Relaxed crystal structures

MgB4 (Pnma), relaxed in r2SCAN:
{"group": "Pnma", "cell": {"a": 5.488, "b": 4.378, "c": 7.38}, "sites": [["Mg", "4c", 0.042, 0.25, 0.1389], ["B", "4c", 0.0513, 0.25, 0.6483], ["B", "4c", 0.2208, 0.25, 0.8482], ["B", "8d", 0.133, 0.0582, 0.4374]]}

FeB2 (Pnma), relaxed in r2SCAN:
{"group": "Pnma", "cell": {"a": 4.786, "b": 4.773, "c": 3.713}, "sites": [["Fe", "4c", 0.0195, 0.25, 0.1246], ["B", "8d", 0.1615, 0.0688, 0.6072]]}

FeB2 (Pnma), relaxed in HSEsol:
{"group": "Pnma", "cell": {"a": 4.718, "b": 4.739, "c": 3.664}, "sites": [["Fe", "4c", 0.0196, 0.25, 0.1254], ["B", "8d", 0.1614, 0.068, 0.6099]]}

ErMoB4 (Pbam), relaxed in r2SCAN:
{"group": "Pbam", "cell": {"a": 5.994, "b": 11.574, "c": 3.6}, "sites": [["Er", "4g", 0.1276, 0.1494, 0], ["Mo", "4g", 0.1293, 0.4167, 0], ["B", "4h", 0.0236, 0.694, 0.5], ["B", "4h", 0.1146, 0.5478, 0.5], ["B", "4h", 0.1329, 0.9683, 0.5], ["B", "4h", 0.2127, 0.8137, 0.5]]}

TbCrB4 (Pbam), relaxed in r2SCAN:
{"group": "Pbam", "cell": {"a": 5.952, "b": 11.509, "c": 3.47}, "sites": [["Tb", "4g", 0.1236, 0.1512, 0], ["Cr", "4g", 0.1259, 0.4173, 0], ["B", "4h", 0.0253, 0.6908, 0.5], ["B", "4h", 0.1129, 0.5463, 0.5], ["B", "4h", 0.1381, 0.9677, 0.5], ["B", "4h", 0.2184, 0.8156, 0.5]]}

LiSiB (F-43m), relaxed in r2SCAN:
{"group": "F-43m", "cell": {"a": 4.992}, "sites": [["Li", "4a", 0, 0, 0], ["Si", "4b", 0.5, 0.5, 0.5], ["B", "4c", 0.25, 0.25, 0.25]]}

LiSiB (P63mc), relaxed in r2SCAN:
{"group": "P6_3mc", "cell": {"a": 3.514, "c": 5.804}, "sites": [["Li", "2a", 0, 0, 0.23], ["Si", "2b", "1/3", "2/3", -0.0107], ["B", "2b", "1/3", "2/3", 0.3722]]}
